Relaxed structures from a DFT study of these cases:
- dimethylbis(methylcyclopentadienyl)hafnium adsorbed on a full inhibitor layer of bis(dimethylamino)dimethylsilane (bound by SiMe2(NMe2)2 + H* → SiC4H12N* + C2H7N; 1.7 per nm²) on amorphous HfO2 with 6.7 OH per nm²
- the reaction O-H* + Hf(MeCp)2Me2 → O-Hf(MeCp)2Me* + CH4 (Hf(MeCp)2Me2 = dimethylbis(methylcyclopentadienyl)hafnium) at a full inhibitor layer of bis(dimethylamino)dimethylsilane (bound by SiMe2(NMe2)2 + H* → SiC4H12N* + C2H7N; 1.7 per nm²) on amorphous HfO2 with 6.7 OH per nm²
- the reaction O-H* + Hf(MeCp)2Me2 → O-Hf(MeCp)Me2* + MeCpH (Hf(MeCp)2Me2 = dimethylbis(methylcyclopentadienyl)hafnium) at a full inhibitor layer of bis(dimethylamino)dimethylsilane (bound by SiMe2(NMe2)2 + H* → SiC4H12N* + C2H7N; 1.7 per nm²) on amorphous HfO2 with 6.7 OH per nm²
- the reaction O-[C4H12NSi]* + Hf(MeCp)2Me2 → O-Hf(MeCp)2Me* + [C4H12NSi]Me (Hf(MeCp)2Me2 = dimethylbis(methylcyclopentadienyl)hafnium) at a full inhibitor layer of bis(dimethylamino)dimethylsilane (bound by SiMe2(NMe2)2 + H* → SiC4H12N* + C2H7N; 1.7 per nm²) on amorphous HfO2 with 6.7 OH per nm²
- dimethylbis(methylcyclopentadienyl)hafnium adsorbed on a full inhibitor layer of bis(dimethylamino)dimethylsilane (bound by SiMe2(NMe2)2 + H* → SiC4H12N* + C2H7N; 1.7 per nm²), less one molecule per cell, on amorphous HfO2 with 6.7 OH per nm²
- the reaction O-H* + Hf(MeCp)2Me2 → O-Hf(MeCp)2Me* + CH4 (Hf(MeCp)2Me2 = dimethylbis(methylcyclopentadienyl)hafnium) at a full inhibitor layer of bis(dimethylamino)dimethylsilane (bound by SiMe2(NMe2)2 + H* → SiC4H12N* + C2H7N; 1.7 per nm²), less one molecule per cell, on amorphous HfO2 with 6.7 OH per nm²
- the reaction O-H* + Hf(MeCp)2Me2 → O-Hf(MeCp)Me2* + MeCpH (Hf(MeCp)2Me2 = dimethylbis(methylcyclopentadienyl)hafnium) at a full inhibitor layer of bis(dimethylamino)dimethylsilane (bound by SiMe2(NMe2)2 + H* → SiC4H12N* + C2H7N; 1.7 per nm²), less one molecule per cell, on amorphous HfO2 with 6.7 OH per nm²
- the reaction O-[C4H12NSi]* + Hf(MeCp)2Me2 → O-Hf(MeCp)2Me* + [C4H12NSi]Me (Hf(MeCp)2Me2 = dimethylbis(methylcyclopentadienyl)hafnium) at a full inhibitor layer of bis(dimethylamino)dimethylsilane (bound by SiMe2(NMe2)2 + H* → SiC4H12N* + C2H7N; 1.7 per nm²), less one molecule per cell, on amorphous HfO2 with 6.7 OH per nm²

They can include metastable forms and reference structures, such as a clean host or a free molecule. Learned potentials proposed many of the starting structures, and made any amorphous part.

A slab (C8H36Hf28N2O63Si2), relaxed in r2SCAN+rVV10 with the first 49 atoms held:
139
Lattice="11.0452 0 0 -0.3012 10.8186 0 0 0 30" pbc="T T F"
H 3.936 6.808 6
O 4.147 7.473 6.655
H 0.503 1.544 7.021
H 2.618 3.776 7.005
O 1.034 0.885 7.479
O 1.971 3.436 7.627
H 6.892 8.544 7.691
O 1.544 9.102 7.87
O 9.528 8.735 8.066
Hf 3.057 7.979 8.209
H 4.377 10.627 8.22
O 2.018 6.307 8.3
O 4.565 9.685 8.312
O 6.901 8.257 8.61
Hf -0.088 9.996 8.559
O 10.165 4.413 8.75
Hf 2.333 1.742 8.914
O 4.261 1.958 8.916
Hf 1.026 4.792 8.981
H 6.879 6.044 8.958
O 9.872 0.572 9.287
O 6.962 5.309 9.578
O 7.571 2.533 9.751
Hf 8.725 8.243 9.782
O 1.72 0.124 9.932
Hf 5.617 9.168 10.042
O 1.548 3.061 10.13
Hf 8.717 4.309 10.109
O 3.958 7.954 10.117
Hf 5.618 2.347 10.356
O 9.403 6.454 10.389
O 10.53 9.066 10.431
O 5.564 0.263 10.567
Hf 8.797 1.012 10.78
O 7.66 9.826 10.836
O 0.983 5.385 10.872
O 5.046 4.194 10.951
O 6.887 7.56 10.973
O 9.74 2.813 11.216
Hf 6.206 5.764 11.69
O 1.466 8.172 11.661
Hf 0.733 10.249 11.7
Hf -0.152 6.857 11.828
Hf 0.517 3.438 11.92
O 7.726 4.499 11.956
O 4.279 2.079 12.061
O 6.846 1.814 12.203
Hf 3.387 7.977 12.179
O 5.192 9.052 12.168
O 9.968 0.173 12.263
O 4.18 6.119 12.345
O 0.996 1.489 12.353
O 2.789 10.185 12.548
Hf 5.152 0.298 12.633
O 10.292 5.039 12.599
Hf 7.384 8.701 12.739
Hf 4.039 3.968 12.815
O 9.409 8.102 12.79
O 2.075 3.967 13.15
O 6.75 6.896 13.466
O 6.697 10.465 13.483
Hf 7.491 3.145 13.594
O 5.805 4.293 13.611
O 0.457 9.911 13.732
O 0.384 6.877 13.916
Hf 10.794 1.066 13.996
O -0.056 3.158 14.224
O 3.018 8.122 14.239
O 8.867 1.741 14.272
O 4.449 0.093 14.53
Hf 10.239 5.158 14.585
Hf 10.16 8.603 14.744
O 8.293 4.713 14.817
O 7.945 8.772 14.836
Hf 2.256 10.086 14.764
H 5.786 4.922 14.917
O 3.87 2.795 14.962
Hf 7.907 0.148 15.135
O 1.568 1.222 15.093
O 6.558 1.886 15.057
Hf 1.884 3.326 15.12
O 3.231 5.226 15.06
Hf 7.444 6.72 15.371
Hf 1.938 6.806 15.361
O 9.626 10.525 15.394
O 9.48 6.85 15.628
O 0.763 5.047 15.827
O 5.868 5.384 15.834
O 1.002 8.628 15.859
Hf 4.889 1.409 16.003
O 6.234 10.779 16.707
O 3.115 10.733 16.772
Hf 4.197 4.844 16.862
O 6.725 7.66 16.996
H 6.128 9.853 16.99
O 2.438 3.606 17.206
O 2.968 6.611 17.173
O 5.036 2.947 17.415
H 1.711 4.159 17.526
H 8.16 3.028 17.589
H 7.685 4.719 17.604
H 6.143 7.166 17.589
H 0.107 10.005 17.732
H 3.006 7.409 17.77
H 0.74 0.908 17.889
H 5.742 3.074 18.134
C 7.979 3.887 18.246
Si 2.487 10.487 18.273
C 0.651 10.744 18.32
O 5.085 5.52 18.553
H 4.969 9.214 18.734
H 8.918 4.145 18.752
N 2.892 8.85 18.831
H 3.271 1.902 19.2
N 6.905 3.589 19.194
H 0.932 8.21 19.256
H 0.275 10.735 19.346
C 3.585 0.886 19.449
H 4.677 0.86 19.424
C 4.242 8.729 19.389
H 7.511 1.6 19.48
H 7.726 6.744 19.463
H 4.519 7.673 19.462
C 1.917 8.216 19.722
Si 6.001 4.993 19.786
H 2.212 7.178 19.905
C 7.267 2.487 20.077
C 7.179 6.335 20.316
H 4.326 9.183 20.387
H 3.273 0.671 20.476
H 6.435 2.234 20.732
H 8.143 2.72 20.698
H 1.842 8.718 20.699
H 6.642 7.164 20.785
H 4.319 3.56 20.903
H 7.907 5.962 21.042
C 4.934 4.415 21.196
H 4.259 5.223 21.488
H 5.513 4.134 22.078

A slab (C22H56Hf29N2O63Si2), relaxed in r2SCAN+rVV10 with the first 49 atoms held:
174
Lattice="11.0452 0 0 -0.3012 10.8186 0 0 0 35" pbc="T T F"
H 3.936 6.808 6
O 4.147 7.473 6.655
H 0.503 1.544 7.021
H 2.618 3.776 7.005
O 1.034 0.885 7.479
O 1.971 3.436 7.627
H 6.892 8.544 7.691
O 1.544 9.102 7.869
O 9.528 8.735 8.066
Hf 3.057 7.979 8.209
H 4.377 10.627 8.22
O 2.018 6.307 8.3
O 4.565 9.685 8.311
O 6.901 8.257 8.61
Hf -0.088 9.996 8.559
O 10.165 4.413 8.75
Hf 2.333 1.742 8.914
O 4.261 1.958 8.916
Hf 1.026 4.792 8.981
H 6.879 6.044 8.958
O 9.872 0.572 9.287
O 6.962 5.309 9.578
O 7.571 2.533 9.751
Hf 8.725 8.243 9.782
O 1.72 0.124 9.932
Hf 5.617 9.168 10.042
O 1.548 3.061 10.13
Hf 8.717 4.309 10.109
O 3.958 7.954 10.117
Hf 5.618 2.347 10.356
O 9.403 6.454 10.389
O 10.53 9.066 10.431
O 5.564 0.263 10.567
Hf 8.797 1.012 10.78
O 7.66 9.826 10.836
O 0.983 5.385 10.872
O 5.046 4.194 10.951
O 6.887 7.56 10.973
O 9.74 2.813 11.216
Hf 6.206 5.764 11.69
O 1.466 8.172 11.661
Hf 0.733 10.249 11.7
Hf -0.152 6.857 11.828
Hf 0.517 3.438 11.92
O 7.726 4.499 11.956
O 4.279 2.079 12.061
O 6.846 1.814 12.203
Hf 3.387 7.977 12.179
O 5.192 9.052 12.168
O 0.839 1.4 12.285
O 4.195 6.144 12.266
O 9.793 0.13 12.361
Hf 5.12 0.332 12.647
O 10.308 5.03 12.605
O 2.789 10.16 12.567
Hf 3.982 4.103 12.715
Hf 7.392 8.729 12.749
O 9.423 8.062 12.788
O 2.165 3.396 13.082
O 6.742 6.866 13.459
O 6.62 10.454 13.541
Hf 7.397 3.117 13.643
O 5.67 4.175 13.676
O 0.434 9.897 13.729
O 0.432 6.804 13.928
Hf 10.735 1.052 14.01
O -0.073 3.157 14.2
O 3.097 8.096 14.245
O 8.808 1.751 14.363
O 4.265 0.451 14.511
O 3.079 5.076 14.548
Hf 10.238 5.137 14.593
Hf 2.239 10.082 14.739
O 8.268 4.696 14.771
Hf 10.176 8.564 14.751
O 7.966 8.764 14.811
O 1.553 1.214 15.064
O 6.443 1.883 15.122
Hf 1.902 3.345 15.075
Hf 7.883 0.118 15.167
H 5.594 4.789 15.293
Hf 7.332 6.647 15.344
Hf 2.088 6.676 15.319
O 9.62 10.498 15.421
O 9.415 6.82 15.572
O 0.832 4.947 15.846
O 1.039 8.515 15.816
O 5.843 5.243 16.134
Hf 4.899 1.306 16.229
O 3.552 2.952 16.29
O 6.136 7.887 16.444
O 6.134 10.602 16.647
H 5.999 9.611 16.676
O 3.15 10.488 16.702
H 7.953 3.494 16.786
H 5.36 7.417 16.77
O 3.231 6.241 17.095
H 8.186 1.828 17.307
H 8.693 5.591 17.373
H 9.507 2.983 17.512
C 8.418 2.875 17.551
H 0.944 3.05 17.701
Hf 4.426 4.424 17.706
H 3.227 7.067 17.668
O 5.474 2.58 17.812
H 0.726 0.276 17.907
H 0.289 9.345 17.958
H 7.635 6.862 18.054
H 10.859 5.464 18.173
Si 2.636 10.108 18.217
H 6.336 2.706 18.302
C 8.339 6.057 18.294
H 5.242 9.103 18.437
C 0.792 10.197 18.414
C 0.587 3.494 18.62
H 1.454 5.431 18.744
H 9.214 6.519 18.743
N 3.23 8.502 18.675
N 7.876 3.169 18.876
C 0.477 4.958 18.879
O 5.863 5.081 18.884
H 5.032 7.492 19.123
C 4.633 8.511 19.114
H 4.854 0.527 19.218
H 3.384 1.497 19.257
Si 7.41 4.808 19.315
H 1.382 7.755 19.312
C 3.774 0.481 19.361
O 3.387 4.109 19.397
H 0.517 10.261 19.47
H 7.486 1.24 19.656
H 9.184 1.73 19.686
C 0.258 2.817 19.73
C 2.402 7.846 19.682
C 8.164 2.089 19.819
H 0.277 1.746 19.854
H 2.785 6.839 19.882
H 4.74 8.929 20.122
C 0.007 5.031 20.305
H 3.606 0.171 20.395
H 5.744 2.56 20.458
H 2.384 8.392 20.64
H 9.792 6.738 20.656
H 8.04 2.418 20.848
C -0.104 3.766 20.771
C 10.699 6.272 21.049
H 0.428 7.036 20.991
H 1.925 1.206 21.109
C 7.611 5.052 21.146
H 5.276 6.605 21.076
Hf 3.396 3.687 21.321
C 5.288 2.534 21.45
H 7.664 6.12 21.364
H 8.52 4.589 21.525
H 4.986 1.495 21.619
H 6.757 4.648 21.686
H 10.61 3.49 21.763
C 2.162 1.898 21.917
H 2.028 6.434 22.029
H 10.518 6.054 22.103
C 4.942 6.812 22.094
H 4.423 7.771 22.086
H 6.053 2.765 22.189
H 1.236 2.107 22.456
H 2.811 1.36 22.622
C 2.633 5.714 22.552
C 4.049 5.748 22.645
H 5.831 6.917 22.715
C 2.158 4.637 23.336
H 1.126 4.35 23.457
C 4.432 4.666 23.474
H 5.446 4.419 23.747
C 3.27 3.992 23.905
H 3.242 3.105 24.519

A slab (C16H48Hf29N2O63Si2), relaxed in r2SCAN+rVV10 with the first 49 atoms held:
160
Lattice="11.0452 0 0 -0.3012 10.8186 0 0 0 35" pbc="T T F"
H 3.936 6.808 6
O 4.147 7.473 6.655
H 0.503 1.544 7.021
H 2.618 3.776 7.005
O 1.034 0.885 7.479
O 1.971 3.436 7.627
H 6.892 8.544 7.691
O 1.544 9.102 7.869
O 9.528 8.735 8.066
Hf 3.057 7.979 8.209
H 4.377 10.627 8.22
O 2.018 6.307 8.3
O 4.565 9.685 8.311
O 6.901 8.257 8.61
Hf -0.088 9.996 8.559
O 10.165 4.413 8.75
Hf 2.333 1.742 8.914
O 4.261 1.958 8.916
Hf 1.026 4.792 8.981
H 6.879 6.044 8.958
O 9.872 0.572 9.287
O 6.962 5.309 9.578
O 7.571 2.533 9.751
Hf 8.725 8.243 9.782
O 1.72 0.124 9.932
Hf 5.617 9.168 10.042
O 1.548 3.061 10.13
Hf 8.717 4.309 10.109
O 3.958 7.954 10.117
Hf 5.618 2.347 10.356
O 9.403 6.454 10.389
O 10.53 9.066 10.431
O 5.564 0.263 10.567
Hf 8.797 1.012 10.78
O 7.66 9.826 10.836
O 0.983 5.385 10.872
O 5.046 4.194 10.951
O 6.887 7.56 10.973
O 9.74 2.813 11.216
Hf 6.206 5.764 11.69
O 1.466 8.172 11.661
Hf 0.733 10.249 11.7
Hf -0.152 6.857 11.828
Hf 0.517 3.438 11.92
O 7.726 4.499 11.956
O 4.279 2.079 12.061
O 6.846 1.814 12.203
Hf 3.387 7.977 12.179
O 5.192 9.052 12.168
O 0.845 1.399 12.287
O 4.189 6.141 12.263
O 9.804 0.13 12.354
Hf 5.117 0.329 12.648
O 10.316 5.027 12.615
O 2.795 10.172 12.574
Hf 3.973 4.098 12.703
O 9.422 8.059 12.802
Hf 7.382 8.722 12.751
O 2.159 3.395 13.081
O 6.72 6.882 13.461
Hf 7.415 3.111 13.645
O 5.674 4.148 13.649
O 6.615 10.453 13.555
O 0.441 9.896 13.731
O 0.429 6.804 13.923
Hf 10.742 1.044 14.006
O -0.072 3.148 14.205
O 3.113 8.11 14.234
O 8.814 1.734 14.358
O 4.293 0.457 14.529
O 3.086 5.068 14.539
Hf 10.261 5.13 14.611
Hf 2.251 10.095 14.74
O 8.287 4.693 14.79
Hf 10.189 8.554 14.757
O 7.946 8.748 14.815
O 1.563 1.21 15.066
Hf 1.904 3.34 15.074
H 5.594 4.875 15.055
Hf 7.891 0.106 15.177
O 6.479 1.881 15.165
Hf 2.106 6.69 15.296
Hf 7.396 6.653 15.355
O 9.621 10.484 15.414
O 9.461 6.805 15.615
O 1.057 8.524 15.8
O 0.85 4.931 15.866
O 5.804 5.329 15.918
O 3.604 2.972 16.215
Hf 4.916 1.323 16.255
O 3.164 10.496 16.719
O 6.191 10.644 16.727
O 6.706 7.703 16.929
H 8.129 3.54 17.045
O 3.295 6.358 16.969
H 6.126 9.693 16.957
Hf 4.509 4.565 17.457
H 8.414 1.894 17.621
H 6.293 7.141 17.601
H 3.245 7.159 17.582
H 0.664 0.257 17.713
O 5.441 2.662 17.818
C 8.511 2.956 17.885
H 9.124 5.87 17.918
H 0.221 9.337 17.874
H 9.581 3.163 18.014
Si 2.556 10.087 18.196
C 0.706 10.216 18.292
H 6.267 2.752 18.386
O 6.019 5.297 18.555
N 3.051 8.449 18.655
H 5.122 8.863 18.659
H 1.424 2.122 18.781
C 8.799 5.98 18.955
H 1.114 7.67 18.959
N 7.73 3.222 19.095
O 3.342 4.498 19.092
H 8.58 7.04 19.107
H 3.476 1.457 19.167
C 4.379 8.353 19.273
H 0.381 10.356 19.325
H 4.772 0.303 19.418
C 3.685 0.413 19.399
H 0.22 3.234 19.413
Si 7.34 4.917 19.424
H 4.677 7.302 19.353
C 2.075 7.729 19.471
H 9.655 5.717 19.587
H 2.434 6.709 19.623
C 1.028 2.55 19.706
H 7.929 1.274 19.849
C 8.079 2.308 20.178
H 0.568 1.749 20.29
H 4.404 8.793 20.279
H 3.324 0.231 20.414
H 9.129 2.403 20.486
H 1.923 8.195 20.456
Hf 2.522 3.853 20.7
H 4.896 2.345 20.837
H 7.441 2.482 21.043
H 0.787 6.425 21.125
C 6.986 5.135 21.237
H 6.744 6.187 21.414
C 4.182 2.657 21.605
H 10.472 4.174 21.561
H 6.128 4.541 21.553
H 3.732 6.955 21.646
C 1.119 5.607 21.744
H 7.837 4.881 21.874
C 0.377 4.431 22.004
H 3.801 1.751 22.093
H 4.731 3.204 22.376
C 2.324 5.553 22.507
C 3.397 6.592 22.618
C 1.107 3.644 22.913
H 4.266 6.188 23.138
C 2.296 4.333 23.224
H 3.046 7.46 23.183
H 0.826 2.666 23.274
H 3.075 3.987 23.886

A slab (C18H45Hf29NO63Si), relaxed in r2SCAN+rVV10 with the first 49 atoms held:
157
Lattice="11.0452 0 0 -0.3012 10.8186 0 0 0 30" pbc="T T F"
H 3.936 6.808 6
O 4.147 7.473 6.655
H 0.503 1.544 7.021
H 2.618 3.776 7.005
O 1.034 0.885 7.479
O 1.971 3.436 7.627
H 6.892 8.544 7.691
O 1.544 9.102 7.87
O 9.528 8.735 8.066
Hf 3.057 7.979 8.209
H 4.377 10.627 8.22
O 2.018 6.307 8.3
O 4.565 9.685 8.312
O 6.901 8.257 8.61
Hf -0.088 9.996 8.559
O 10.165 4.413 8.75
Hf 2.333 1.742 8.914
O 4.261 1.958 8.916
Hf 1.026 4.792 8.981
H 6.879 6.044 8.958
O 9.872 0.572 9.287
O 6.962 5.309 9.578
O 7.571 2.533 9.751
Hf 8.725 8.243 9.782
O 1.72 0.124 9.932
Hf 5.617 9.168 10.042
O 1.548 3.061 10.13
Hf 8.717 4.309 10.109
O 3.958 7.954 10.117
Hf 5.618 2.347 10.356
O 9.403 6.454 10.389
O 10.53 9.066 10.431
O 5.564 0.263 10.567
Hf 8.797 1.012 10.78
O 7.66 9.826 10.836
O 0.983 5.385 10.872
O 5.046 4.194 10.951
O 6.887 7.56 10.973
O 9.74 2.813 11.216
Hf 6.206 5.764 11.69
O 1.466 8.172 11.661
Hf 0.733 10.249 11.7
Hf -0.152 6.857 11.828
Hf 0.517 3.438 11.92
O 7.726 4.499 11.956
O 4.279 2.079 12.061
O 6.846 1.814 12.203
Hf 3.387 7.977 12.179
O 5.192 9.052 12.168
O 9.964 0.164 12.26
O 0.988 1.481 12.344
O 4.175 6.116 12.334
O 2.794 10.181 12.548
Hf 5.155 0.301 12.635
O 10.295 5.04 12.596
Hf 7.383 8.699 12.742
Hf 4.032 3.991 12.79
O 9.408 8.093 12.793
O 2.082 3.905 13.154
O 6.741 6.89 13.466
O 6.696 10.461 13.486
Hf 7.489 3.132 13.602
O 5.792 4.267 13.601
O 0.456 9.905 13.731
O 0.393 6.872 13.919
Hf 10.788 1.062 13.987
O -0.07 3.155 14.219
O 3.019 8.118 14.243
O 8.864 1.728 14.257
O 4.443 0.131 14.528
Hf 10.23 5.154 14.581
Hf 10.158 8.597 14.746
O 8.288 4.702 14.813
O 7.943 8.766 14.839
Hf 2.262 10.089 14.755
H 5.803 4.892 14.899
O 3.22 5.215 15.01
Hf 7.911 0.14 15.139
O 1.558 1.223 15.086
O 6.572 1.878 15.082
Hf 1.864 3.318 15.139
O 3.893 2.851 15.163
Hf 7.43 6.703 15.372
Hf 1.942 6.791 15.363
O 9.629 10.521 15.389
O 9.47 6.842 15.628
O 0.753 5.044 15.817
O 5.885 5.332 15.825
O 0.992 8.62 15.867
Hf 4.923 1.37 16.069
O 3.113 10.724 16.706
O 6.239 10.726 16.709
Hf 4.208 4.684 16.796
O 6.666 7.645 16.972
H 6.121 9.799 16.988
O 2.367 3.598 17.22
O 2.96 6.451 17.168
H 0.55 0.202 17.384
H 2.831 0.02 17.465
O 5.011 2.826 17.539
H 1.691 4.216 17.53
H 6.075 7.134 17.544
H 7.622 4.263 17.697
H 3.015 6.93 18.003
H 10.033 8.548 17.994
H 1.315 8.588 18.01
H 8.494 9.398 17.954
H 8.085 2.618 18.14
H 5.617 2.975 18.35
C 0.177 0.408 18.379
C 7.851 3.61 18.543
O 5.039 5.462 18.472
C 9.353 9.162 18.589
H 1.103 2.368 18.866
H 3.722 9.404 18.882
C 1.673 8.534 19.031
C 0.433 1.571 19.148
H 8.749 3.981 19.053
C 10.004 10.407 19.091
H 3.442 1.495 19.295
H 7.804 6.523 19.315
N 6.695 3.521 19.44
H 8.968 8.553 19.408
C 2.945 8.961 19.491
Si 5.875 5.055 19.798
H 7.179 1.579 20.07
H -0.039 7.635 20.145
C 7.142 6.37 20.17
C 0.958 8.046 20.156
C 10.041 0.235 20.321
C 3.139 1.129 20.282
C 10.757 1.459 20.354
H 6.657 7.329 20.375
Hf 1.144 10.482 20.425
C 6.927 2.552 20.507
H 4.038 0.764 20.787
H 2.782 2.011 20.832
C 3.023 8.742 20.887
H 4.075 3.919 21.046
H 7.754 6.109 21.038
H 6.027 2.433 21.11
H 9.099 10.672 21.104
H 10.767 2.164 21.171
H 7.76 2.841 21.163
C 4.724 4.779 21.23
H 4.961 9.589 21.216
H 4.082 5.659 21.336
C 1.791 8.179 21.292
C 4.2 9.03 21.76
H 4.657 8.101 22.113
H 5.24 4.622 22.179
H 1.53 7.909 22.304
H 3.92 9.609 22.643
C 0.838 10.677 22.643
H 0.903 0.891 22.92
H 0.013 10.056 23.013
H 1.729 10.382 23.207

A slab (C18H45Hf29NO63Si), relaxed in r2SCAN+rVV10 with the first 49 atoms held:
157
Lattice="11.0452 0 0 -0.3012 10.8186 0 0 0 30" pbc="T T F"
H 3.936 6.808 6
O 4.147 7.473 6.655
H 0.503 1.544 7.021
H 2.618 3.776 7.005
O 1.034 0.885 7.479
O 1.971 3.436 7.627
H 6.892 8.544 7.691
O 1.544 9.102 7.87
O 9.528 8.735 8.066
Hf 3.057 7.979 8.209
H 4.377 10.627 8.22
O 2.018 6.307 8.3
O 4.565 9.685 8.312
O 6.901 8.257 8.61
Hf -0.088 9.996 8.559
O 10.165 4.413 8.75
Hf 2.333 1.742 8.914
O 4.261 1.958 8.916
Hf 1.026 4.792 8.981
H 6.879 6.044 8.958
O 9.872 0.572 9.287
O 6.962 5.309 9.578
O 7.571 2.533 9.751
Hf 8.725 8.243 9.782
O 1.72 0.124 9.932
Hf 5.617 9.168 10.042
O 1.548 3.061 10.13
Hf 8.717 4.309 10.109
O 3.958 7.954 10.117
Hf 5.618 2.347 10.356
O 9.403 6.454 10.389
O 10.53 9.066 10.431
O 5.564 0.263 10.567
Hf 8.797 1.012 10.78
O 7.66 9.826 10.836
O 0.983 5.385 10.872
O 5.046 4.194 10.951
O 6.887 7.56 10.973
O 9.74 2.813 11.216
Hf 6.206 5.764 11.69
O 1.466 8.172 11.661
Hf 0.733 10.249 11.7
Hf -0.152 6.857 11.828
Hf 0.517 3.438 11.92
O 7.726 4.499 11.956
O 4.279 2.079 12.061
O 6.846 1.814 12.203
Hf 3.387 7.977 12.179
O 5.192 9.052 12.168
O 9.965 0.165 12.256
O 0.99 1.481 12.343
O 4.173 6.115 12.332
O 2.795 10.181 12.55
Hf 5.158 0.301 12.637
O 10.292 5.041 12.594
Hf 7.38 8.695 12.747
Hf 4.033 3.991 12.79
O 9.406 8.093 12.795
O 2.082 3.912 13.151
O 6.741 6.887 13.469
O 6.697 10.46 13.491
Hf 7.487 3.133 13.603
O 5.792 4.269 13.603
O 0.457 9.905 13.728
O 0.392 6.871 13.917
Hf 10.785 1.062 13.983
O -0.072 3.155 14.211
O 3.018 8.116 14.244
O 8.862 1.727 14.262
O 4.446 0.129 14.531
Hf 10.228 5.152 14.579
Hf 10.158 8.596 14.742
Hf 2.262 10.089 14.75
O 8.286 4.705 14.817
O 7.937 8.759 14.846
H 5.793 4.901 14.909
O 3.215 5.22 15.018
Hf 7.909 0.139 15.147
O 1.557 1.225 15.077
O 6.568 1.88 15.077
Hf 1.861 3.32 15.135
O 3.89 2.856 15.152
Hf 7.436 6.699 15.382
Hf 1.932 6.794 15.364
O 9.626 10.516 15.376
O 9.477 6.842 15.628
O 0.749 5.039 15.814
O 5.873 5.34 15.833
O 0.994 8.624 15.864
Hf 4.919 1.382 16.065
O 3.105 10.743 16.704
O 6.24 10.748 16.722
Hf 4.194 4.69 16.802
O 6.726 7.605 17.025
H 6.128 9.834 17.038
O 2.362 3.575 17.216
O 2.931 6.444 17.177
H 0.772 0.58 17.33
H 2.817 0.049 17.456
O 5.002 2.833 17.541
H 1.679 4.172 17.549
H 6.124 7.088 17.581
H 7.626 4.362 17.865
H 1.826 8.809 17.94
H 2.954 6.904 18.023
H 9.823 9.458 18.061
C 0.178 0.568 18.233
H 8.082 2.699 18.256
H 5.596 2.991 18.363
O 5.002 5.481 18.485
C 10.006 10.373 18.606
C 7.81 3.668 18.689
H 4.23 10.222 18.888
C 1.813 8.641 19.009
C 0.098 1.597 19.201
H 0.687 2.501 19.204
H 4.834 8.609 19.239
H 8.669 4.025 19.273
H -0.18 7.668 19.276
N 6.599 3.531 19.504
H 7.594 6.663 19.54
H 3.183 1.452 19.6
C 4.224 9.429 19.636
C 0.734 8.038 19.717
C 9.366 10.756 19.807
Si 5.741 5.043 19.859
C 2.846 8.94 19.941
H 7.377 9.981 19.933
H 7.085 1.58 20.099
C 10.195 1.204 20.173
C 6.955 6.362 20.374
Hf 0.773 10.42 20.366
C 2.731 1.106 20.539
C 6.762 2.524 20.549
H 4.715 9.803 20.536
C 8.302 9.985 20.519
H 6.426 7.255 20.718
H 8.582 8.939 20.666
H 3.862 3.845 20.926
H 2.295 1.995 21.013
H 9.919 1.761 21.055
H 5.814 2.353 21.058
C 1.076 8.011 21.083
H 3.54 0.751 21.186
C 4.494 4.698 21.191
H 7.595 6.021 21.194
C 2.364 8.58 21.219
H 7.517 2.81 21.295
H 3.845 5.571 21.303
H 8.086 10.418 21.496
H 0.457 7.651 21.89
H 2.893 8.731 22.149
H 4.948 4.493 22.163
C 0.116 10.514 22.513
H 10.274 9.908 22.726
H 0.176 0.722 22.806
H 0.908 10.157 23.18
